Relaxed structures from a DFT study of TiBr4 adsorbed on Ru(0001), with a quarter layer of O in hcp hollows (2×2)

They can include metastable forms and reference structures, such as a clean host or a free molecule. Learned potentials proposed many of the starting structures, and made any amorphous part.

A slab (Br4O4Ru64Ti), relaxed in r2SCAN+rVV10 with the first 32 atoms held:
73
Lattice="10.788 0 0 -5.394 9.3427 0 0 0 28" pbc="T T F"
Ru 0 1.557 5
Ru 2.697 1.557 5
Ru 5.394 1.557 5
Ru 8.091 1.557 5
Ru -1.349 3.893 5
Ru 1.349 3.893 5
Ru 4.045 3.893 5
Ru 6.743 3.893 5
Ru -2.697 6.229 5
Ru 0 6.229 5
Ru 2.697 6.229 5
Ru 5.394 6.229 5
Ru -4.045 8.564 5
Ru -1.349 8.564 5
Ru 1.349 8.564 5
Ru 4.045 8.564 5
Ru 1.349 0.779 7.126
Ru 4.045 0.779 7.126
Ru 6.743 0.779 7.126
Ru 9.44 0.779 7.126
Ru 0 3.114 7.126
Ru 2.697 3.114 7.126
Ru 5.394 3.114 7.126
Ru 8.091 3.114 7.126
Ru -1.349 5.45 7.126
Ru 1.349 5.45 7.126
Ru 4.045 5.45 7.126
Ru 6.743 5.45 7.126
Ru -2.697 7.786 7.126
Ru 0 7.786 7.126
Ru 2.697 7.786 7.126
Ru 5.394 7.786 7.126
Ru 2.717 1.548 9.248
Ru 0.01 1.563 9.249
Ru 5.396 1.551 9.231
Ru 8.083 1.552 9.25
Ru -1.337 3.902 9.239
Ru -2.688 6.228 9.219
Ru 2.694 6.22 9.236
Ru -4.021 8.55 9.216
Ru 4.038 8.555 9.249
Ru 1.334 3.899 9.263
Ru 4.058 3.898 9.289
Ru 6.721 3.906 9.284
Ru 0.011 6.2 9.262
Ru 5.392 6.215 9.298
Ru -1.364 8.582 9.255
Ru 1.375 8.569 9.277
Ru 1.378 0.71 11.278
Ru 3.972 0.718 11.333
Ru 9.397 0.763 11.274
Ru 2.658 3.079 11.321
Ru 8.119 3.13 11.286
Ru -1.267 5.436 11.338
Ru 1.271 5.417 11.336
Ru -0.014 7.777 11.263
Ru 5.441 7.849 11.304
Ru -2.668 7.866 11.319
Ru 6.782 0.753 11.357
Ru -0.031 3.164 11.351
Ru 5.386 3.21 11.363
Ru 4.125 5.396 11.372
Ru 6.654 5.409 11.363
Ru 2.695 7.826 11.366
O 5.341 1.583 12.478
O 2.697 6.152 12.489
O -2.713 6.253 12.473
O -4.635 9.171 13.064
Br 8.19 0.009 13.457
Br -1.373 3.423 13.575
Ti 0.399 1.445 13.69
Br 2.505 2.801 13.894
Br 0.006 1.079 16.012

A slab (Br4O4Ru64Ti), relaxed in r2SCAN+rVV10 with the first 32 atoms held:
73
Lattice="10.788 0 0 -5.394 9.3427 0 0 0 28" pbc="T T F"
Ru 0 1.557 5
Ru 2.697 1.557 5
Ru 5.394 1.557 5
Ru 8.091 1.557 5
Ru -1.349 3.893 5
Ru 1.349 3.893 5
Ru 4.045 3.893 5
Ru 6.743 3.893 5
Ru -2.697 6.229 5
Ru 0 6.229 5
Ru 2.697 6.229 5
Ru 5.394 6.229 5
Ru -4.045 8.564 5
Ru -1.349 8.564 5
Ru 1.349 8.564 5
Ru 4.045 8.564 5
Ru 1.349 0.779 7.126
Ru 4.045 0.779 7.126
Ru 6.743 0.779 7.126
Ru 9.44 0.779 7.126
Ru 0 3.114 7.126
Ru 2.697 3.114 7.126
Ru 5.394 3.114 7.126
Ru 8.091 3.114 7.126
Ru -1.349 5.45 7.126
Ru 1.349 5.45 7.126
Ru 4.045 5.45 7.126
Ru 6.743 5.45 7.126
Ru -2.697 7.786 7.126
Ru 0 7.786 7.126
Ru 2.697 7.786 7.126
Ru 5.394 7.786 7.126
Ru 8.108 1.547 9.243
Ru 0.014 1.552 9.235
Ru 6.734 3.912 9.233
Ru -2.7 6.229 9.224
Ru 2.706 6.227 9.237
Ru -1.368 8.563 9.219
Ru 1.367 8.557 9.244
Ru 2.712 1.541 9.271
Ru 5.388 1.557 9.265
Ru -1.327 3.896 9.281
Ru 1.34 3.9 9.275
Ru 4.057 3.901 9.26
Ru 0.007 6.203 9.276
Ru 5.393 6.207 9.256
Ru -4.018 8.571 9.267
Ru 4.026 8.578 9.272
Ru 1.414 0.73 11.331
Ru 6.781 0.765 11.264
Ru 2.717 3.105 11.338
Ru 8.069 3.126 11.262
Ru 5.434 3.161 11.311
Ru 4.135 5.423 11.333
Ru 6.665 5.423 11.321
Ru -0.021 7.813 11.266
Ru 5.408 7.782 11.264
Ru 4.015 0.75 11.374
Ru 9.393 0.76 11.362
Ru 0.002 3.212 11.357
Ru -1.262 5.387 11.352
Ru 1.27 5.409 11.353
Ru 2.693 7.845 11.361
Ru -2.725 7.857 11.367
O 0.052 1.583 12.477
O -2.706 6.155 12.475
O 2.705 6.187 12.473
O 5.765 3.164 13.328
Br 7.987 0.122 13.454
Br -1.049 8.633 13.507
Ti 4.581 2.015 13.762
Br 2.484 3.28 13.914
Br 5.021 1.578 16.075

A slab (Br4O4Ru64Ti), relaxed in rev-vdW-DF2 with the first 32 atoms held:
73
Lattice="10.8452 0 0 -5.4226 9.3922 0 0 0 28.1484" pbc="T T F"
Ru 0 1.565 5.027
Ru 2.711 1.565 5.027
Ru 5.423 1.565 5.027
Ru 8.134 1.565 5.027
Ru -1.356 3.914 5.027
Ru 1.356 3.914 5.027
Ru 4.066 3.914 5.027
Ru 6.779 3.914 5.027
Ru -2.711 6.262 5.027
Ru 0 6.262 5.027
Ru 2.711 6.262 5.027
Ru 5.423 6.262 5.027
Ru -4.066 8.609 5.027
Ru -1.356 8.609 5.027
Ru 1.356 8.609 5.027
Ru 4.066 8.609 5.027
Ru 1.356 0.783 7.164
Ru 4.066 0.783 7.164
Ru 6.779 0.783 7.164
Ru 9.49 0.783 7.164
Ru 0 3.131 7.164
Ru 2.711 3.131 7.164
Ru 5.423 3.131 7.164
Ru 8.134 3.131 7.164
Ru -1.356 5.479 7.164
Ru 1.356 5.479 7.164
Ru 4.066 5.479 7.164
Ru 6.779 5.479 7.164
Ru -2.711 7.827 7.164
Ru 0 7.827 7.164
Ru 2.711 7.827 7.164
Ru 5.423 7.827 7.164
Ru 8.125 1.547 9.289
Ru 0.019 1.561 9.283
Ru 2.72 1.554 9.312
Ru 5.425 1.557 9.262
Ru -1.363 3.936 9.259
Ru 1.359 3.931 9.313
Ru 4.083 3.911 9.337
Ru 6.761 3.92 9.332
Ru 0.008 6.23 9.332
Ru 5.424 6.243 9.332
Ru -2.706 6.262 9.286
Ru 2.711 6.261 9.282
Ru -4.045 8.61 9.293
Ru -1.37 8.623 9.307
Ru 1.386 8.611 9.317
Ru 4.051 8.608 9.304
Ru -0.02 3.111 11.309
Ru 8.17 3.092 11.339
Ru 0.007 7.846 11.332
Ru 1.407 0.74 11.404
Ru 4.007 0.724 11.4
Ru 6.835 0.722 11.406
Ru 9.436 0.798 11.354
Ru 2.692 3.092 11.394
Ru 5.434 3.208 11.421
Ru 4.161 5.436 11.421
Ru 6.688 5.432 11.419
Ru -1.303 5.46 11.44
Ru 1.305 5.469 11.447
Ru -2.682 7.891 11.383
Ru 2.709 7.925 11.406
Ru 5.429 7.862 11.353
O 2.799 6.301 12.549
O 5.434 1.545 12.553
O -2.788 6.282 12.553
O -1.339 2.362 12.907
Br -0.014 5.085 13.682
Br -4.647 9.042 13.696
Ti 0.272 2.209 13.781
Br 2.74 2.918 13.954
Br -0.302 2.237 16.097

A slab (Br4O4Ru64Ti), relaxed in vdW-DF2 with the first 32 atoms held:
73
Lattice="11.1785 0 0 -5.5893 9.6809 0 0 0 29.0136" pbc="T T F"
Ru 0 1.613 5.181
Ru 2.795 1.613 5.181
Ru 5.589 1.613 5.181
Ru 8.384 1.613 5.181
Ru -1.398 4.034 5.181
Ru 1.398 4.034 5.181
Ru 4.191 4.034 5.181
Ru 6.987 4.034 5.181
Ru -2.795 6.455 5.181
Ru 0 6.455 5.181
Ru 2.795 6.455 5.181
Ru 5.589 6.455 5.181
Ru -4.191 8.874 5.181
Ru -1.398 8.874 5.181
Ru 1.398 8.874 5.181
Ru 4.191 8.874 5.181
Ru 1.398 0.807 7.384
Ru 4.191 0.807 7.384
Ru 6.987 0.807 7.384
Ru 9.782 0.807 7.384
Ru 0 3.227 7.384
Ru 2.795 3.227 7.384
Ru 5.589 3.227 7.384
Ru 8.384 3.227 7.384
Ru -1.398 5.647 7.384
Ru 1.398 5.647 7.384
Ru 4.191 5.647 7.384
Ru 6.987 5.647 7.384
Ru -2.795 8.068 7.384
Ru 0 8.068 7.384
Ru 2.795 8.068 7.384
Ru 5.589 8.068 7.384
Ru 5.588 1.604 9.536
Ru 0.018 1.61 9.569
Ru 2.804 1.597 9.602
Ru 8.374 1.591 9.576
Ru 4.208 4.031 9.63
Ru 6.968 4.039 9.63
Ru -1.39 4.059 9.556
Ru 1.4 4.052 9.6
Ru 0.007 6.418 9.622
Ru 2.787 6.45 9.562
Ru 5.588 6.433 9.62
Ru -2.784 6.452 9.567
Ru -4.166 8.873 9.58
Ru -1.417 8.896 9.594
Ru 1.429 8.884 9.608
Ru 4.17 8.88 9.59
Ru 1.44 0.746 11.732
Ru 9.723 0.803 11.688
Ru -0.04 3.198 11.661
Ru 2.772 3.196 11.738
Ru 8.417 3.203 11.67
Ru 0.003 8.092 11.668
Ru 5.588 8.099 11.674
Ru -2.779 8.151 11.732
Ru 4.112 0.74 11.756
Ru 7.068 0.744 11.765
Ru 5.596 3.319 11.776
Ru -1.339 5.624 11.794
Ru 1.323 5.626 11.798
Ru 4.3 5.597 11.773
Ru 6.877 5.596 11.776
Ru 2.795 8.182 11.758
O 5.594 1.588 12.891
O -2.88 6.489 12.892
O 2.876 6.494 12.879
O -1.136 2.488 13.402
Br -0.048 5.434 14.251
Br 0.908 0.09 14.353
Br 2.798 3.191 14.438
Ti 0.248 2.624 14.552
Br -0.539 2.682 16.816

A slab (Br4O4Ru64Ti), relaxed in rev-vdW-DF2 with the first 32 atoms held:
73
Lattice="10.8452 0 0 -5.4226 9.3922 0 0 0 28.1484" pbc="T T F"
Ru 0 1.565 5.027
Ru 2.711 1.565 5.027
Ru 5.423 1.565 5.027
Ru 8.134 1.565 5.027
Ru -1.356 3.914 5.027
Ru 1.356 3.914 5.027
Ru 4.066 3.914 5.027
Ru 6.779 3.914 5.027
Ru -2.711 6.262 5.027
Ru 0 6.262 5.027
Ru 2.711 6.262 5.027
Ru 5.423 6.262 5.027
Ru -4.066 8.609 5.027
Ru -1.356 8.609 5.027
Ru 1.356 8.609 5.027
Ru 4.066 8.609 5.027
Ru 1.356 0.783 7.164
Ru 4.066 0.783 7.164
Ru 6.779 0.783 7.164
Ru 9.49 0.783 7.164
Ru 0 3.131 7.164
Ru 2.711 3.131 7.164
Ru 5.423 3.131 7.164
Ru 8.134 3.131 7.164
Ru -1.356 5.479 7.164
Ru 1.356 5.479 7.164
Ru 4.066 5.479 7.164
Ru 6.779 5.479 7.164
Ru -2.711 7.827 7.164
Ru 0 7.827 7.164
Ru 2.711 7.827 7.164
Ru 5.423 7.827 7.164
Ru 0.013 1.56 9.283
Ru 2.725 1.55 9.319
Ru 5.418 1.565 9.314
Ru 8.149 1.557 9.292
Ru -1.337 3.917 9.328
Ru 1.348 3.921 9.322
Ru 4.078 3.921 9.31
Ru 6.771 3.931 9.284
Ru 0.007 6.237 9.323
Ru 5.421 6.241 9.303
Ru -2.714 6.262 9.271
Ru 2.72 6.26 9.284
Ru -4.042 8.617 9.313
Ru -1.373 8.608 9.269
Ru 1.373 8.604 9.293
Ru 4.051 8.622 9.319
Ru 6.816 0.772 11.327
Ru 8.114 3.143 11.324
Ru 5.438 7.822 11.326
Ru -0.019 7.853 11.329
Ru 1.421 0.732 11.392
Ru 4.036 0.756 11.43
Ru 9.446 0.766 11.421
Ru 2.732 3.12 11.401
Ru 0 3.226 11.415
Ru 5.46 3.173 11.375
Ru -1.271 5.417 11.412
Ru 1.279 5.439 11.411
Ru 4.156 5.455 11.393
Ru 6.702 5.454 11.382
Ru -2.741 7.896 11.423
Ru 2.709 7.882 11.419
O 0.054 1.593 12.546
O -2.718 6.192 12.543
O 2.718 6.217 12.542
O 5.776 3.17 13.399
Br 8.036 0.116 13.512
Br -1.026 8.677 13.573
Ti 4.572 2.021 13.829
Br 2.481 3.311 13.976
Br 4.975 1.577 16.155

A slab (Br4O4Ru64Ti), relaxed in vdW-DF2 with the first 32 atoms held:
73
Lattice="11.1785 0 0 -5.5893 9.6809 0 0 0 29.0136" pbc="T T F"
Ru 0 1.613 5.181
Ru 2.795 1.613 5.181
Ru 5.589 1.613 5.181
Ru 8.384 1.613 5.181
Ru -1.398 4.034 5.181
Ru 1.398 4.034 5.181
Ru 4.191 4.034 5.181
Ru 6.987 4.034 5.181
Ru -2.795 6.455 5.181
Ru 0 6.455 5.181
Ru 2.795 6.455 5.181
Ru 5.589 6.455 5.181
Ru -4.191 8.874 5.181
Ru -1.398 8.874 5.181
Ru 1.398 8.874 5.181
Ru 4.191 8.874 5.181
Ru 1.398 0.807 7.384
Ru 4.191 0.807 7.384
Ru 6.987 0.807 7.384
Ru 9.782 0.807 7.384
Ru 0 3.227 7.384
Ru 2.795 3.227 7.384
Ru 5.589 3.227 7.384
Ru 8.384 3.227 7.384
Ru -1.398 5.647 7.384
Ru 1.398 5.647 7.384
Ru 4.191 5.647 7.384
Ru 6.987 5.647 7.384
Ru -2.795 8.068 7.384
Ru 0 8.068 7.384
Ru 2.795 8.068 7.384
Ru 5.589 8.068 7.384
Ru -2.797 6.455 9.537
Ru 0.009 1.606 9.565
Ru 2.801 1.596 9.617
Ru 5.584 1.618 9.604
Ru 8.4 1.603 9.574
Ru -1.377 4.045 9.616
Ru 1.388 4.041 9.617
Ru 4.211 4.038 9.608
Ru 6.97 4.052 9.586
Ru 0.002 6.433 9.616
Ru 5.592 6.418 9.6
Ru 2.806 6.456 9.567
Ru -4.162 8.891 9.598
Ru -1.422 8.878 9.581
Ru 1.415 8.868 9.574
Ru 4.169 8.89 9.604
Ru 4.166 0.742 11.742
Ru 7.024 0.79 11.661
Ru 2.801 3.223 11.731
Ru 8.363 3.232 11.661
Ru -2.821 8.141 11.746
Ru -0.016 8.088 11.661
Ru 5.603 8.059 11.661
Ru 1.488 0.737 11.753
Ru 9.726 0.782 11.766
Ru -0.008 3.342 11.767
Ru 5.627 3.259 11.754
Ru -1.306 5.596 11.779
Ru 1.296 5.601 11.765
Ru 4.303 5.605 11.752
Ru 6.904 5.618 11.755
Ru 2.789 8.134 11.764
O 0.064 1.641 12.879
O -2.793 6.447 12.908
O 2.804 6.401 12.872
O 5.811 3.14 13.862
Br 8.279 0.126 13.988
Br 4.415 0.045 14.502
Br 2.506 3.471 14.563
Ti 4.723 2.476 15.011
Br 5.482 2.824 17.255

A slab (O4Ru64), relaxed in r2SCAN+rVV10 with the first 32 atoms held:
68
Lattice="10.788 0 0 -5.394 9.3427 0 0 0 24" pbc="T T F"
Ru 0 1.557 5
Ru 2.697 1.557 5
Ru 5.394 1.557 5
Ru 8.091 1.557 5
Ru -1.349 3.893 5
Ru 1.349 3.893 5
Ru 4.045 3.893 5
Ru 6.743 3.893 5
Ru -2.697 6.229 5
Ru 0 6.229 5
Ru 2.697 6.229 5
Ru 5.394 6.229 5
Ru -4.045 8.564 5
Ru -1.349 8.564 5
Ru 1.349 8.564 5
Ru 4.045 8.564 5
Ru 1.349 0.779 7.126
Ru 4.045 0.779 7.126
Ru 6.743 0.779 7.126
Ru 9.44 0.779 7.126
Ru 0 3.114 7.126
Ru 2.697 3.114 7.126
Ru 5.394 3.114 7.126
Ru 8.091 3.114 7.126
Ru -1.349 5.45 7.126
Ru 1.349 5.45 7.126
Ru 4.045 5.45 7.126
Ru 6.743 5.45 7.126
Ru -2.697 7.786 7.126
Ru 0 7.786 7.126
Ru 2.697 7.786 7.126
Ru 5.394 7.786 7.126
Ru 2.693 1.538 9.247
Ru 0.003 1.551 9.211
Ru 6.732 3.905 9.217
Ru -2.705 6.231 9.225
Ru 2.704 6.226 9.209
Ru 8.106 1.542 9.26
Ru 5.394 1.564 9.259
Ru -1.333 3.891 9.288
Ru 1.331 3.903 9.273
Ru 4.072 3.895 9.266
Ru 0.014 6.214 9.272
Ru 5.41 6.198 9.284
Ru -4.02 8.576 9.274
Ru -1.367 8.567 9.251
Ru 1.371 8.553 9.252
Ru 4.025 8.578 9.27
Ru 6.766 0.714 11.29
Ru 4.025 0.784 11.3
Ru 2.75 3.087 11.274
Ru 8.095 3.072 11.34
Ru 4.083 5.431 11.339
Ru 0 7.834 11.27
Ru 5.405 7.771 11.272
Ru 1.429 0.733 11.36
Ru 9.355 0.744 11.358
Ru 5.315 3.078 11.365
Ru -0.01 3.2 11.365
Ru -1.249 5.425 11.367
Ru 1.274 5.398 11.369
Ru 6.691 5.472 11.404
Ru -2.699 7.868 11.359
Ru 2.704 7.877 11.362
O 0.003 1.552 12.486
O 6.728 3.796 12.544
O 2.69 6.236 12.495
O -2.601 6.275 12.529

A slab (O4Ru64), relaxed in vdW-DF2 with the first 32 atoms held:
68
Lattice="11.1785 0 0 -5.5893 9.6809 0 0 0 29.0136" pbc="T T F"
Ru 0 1.613 5.181
Ru 2.795 1.613 5.181
Ru 5.589 1.613 5.181
Ru 8.384 1.613 5.181
Ru -1.398 4.034 5.181
Ru 1.398 4.034 5.181
Ru 4.191 4.034 5.181
Ru 6.987 4.034 5.181
Ru -2.795 6.455 5.181
Ru 0 6.455 5.181
Ru 2.795 6.455 5.181
Ru 5.589 6.455 5.181
Ru -4.191 8.874 5.181
Ru -1.398 8.874 5.181
Ru 1.398 8.874 5.181
Ru 4.191 8.874 5.181
Ru 1.398 0.807 7.384
Ru 4.191 0.807 7.384
Ru 6.987 0.807 7.384
Ru 9.782 0.807 7.384
Ru 0 3.227 7.384
Ru 2.795 3.227 7.384
Ru 5.589 3.227 7.384
Ru 8.384 3.227 7.384
Ru -1.398 5.647 7.384
Ru 1.398 5.647 7.384
Ru 4.191 5.647 7.384
Ru 6.987 5.647 7.384
Ru -2.795 8.068 7.384
Ru 0 8.068 7.384
Ru 2.795 8.068 7.384
Ru 5.589 8.068 7.384
Ru 5.597 1.612 9.542
Ru -2.789 6.448 9.542
Ru 2.792 6.455 9.541
Ru 0.003 1.612 9.584
Ru 2.801 1.6 9.589
Ru 8.384 1.591 9.585
Ru -1.378 4.046 9.585
Ru 4.216 4.036 9.616
Ru 6.966 4.045 9.596
Ru 1.393 4.053 9.572
Ru 0.013 6.416 9.612
Ru 5.599 6.432 9.616
Ru -4.176 8.876 9.588
Ru -1.422 8.889 9.604
Ru 1.436 8.882 9.612
Ru 4.173 8.869 9.572
Ru 1.461 0.77 11.704
Ru 2.731 3.195 11.674
Ru 8.457 3.185 11.727
Ru 0.003 8.066 11.672
Ru 5.586 8.138 11.673
Ru 7.03 0.742 11.771
Ru 4.088 0.762 11.771
Ru 9.742 0.799 11.806
Ru -0.013 3.265 11.805
Ru 5.592 3.326 11.778
Ru -1.319 5.642 11.77
Ru 1.279 5.576 11.78
Ru 4.282 5.595 11.773
Ru 6.902 5.595 11.778
Ru -2.808 8.18 11.771
Ru 2.798 8.206 11.78
O 5.568 1.609 12.897
O -2.801 6.475 12.897
O 2.789 6.457 12.859
O -1.373 2.406 13.116
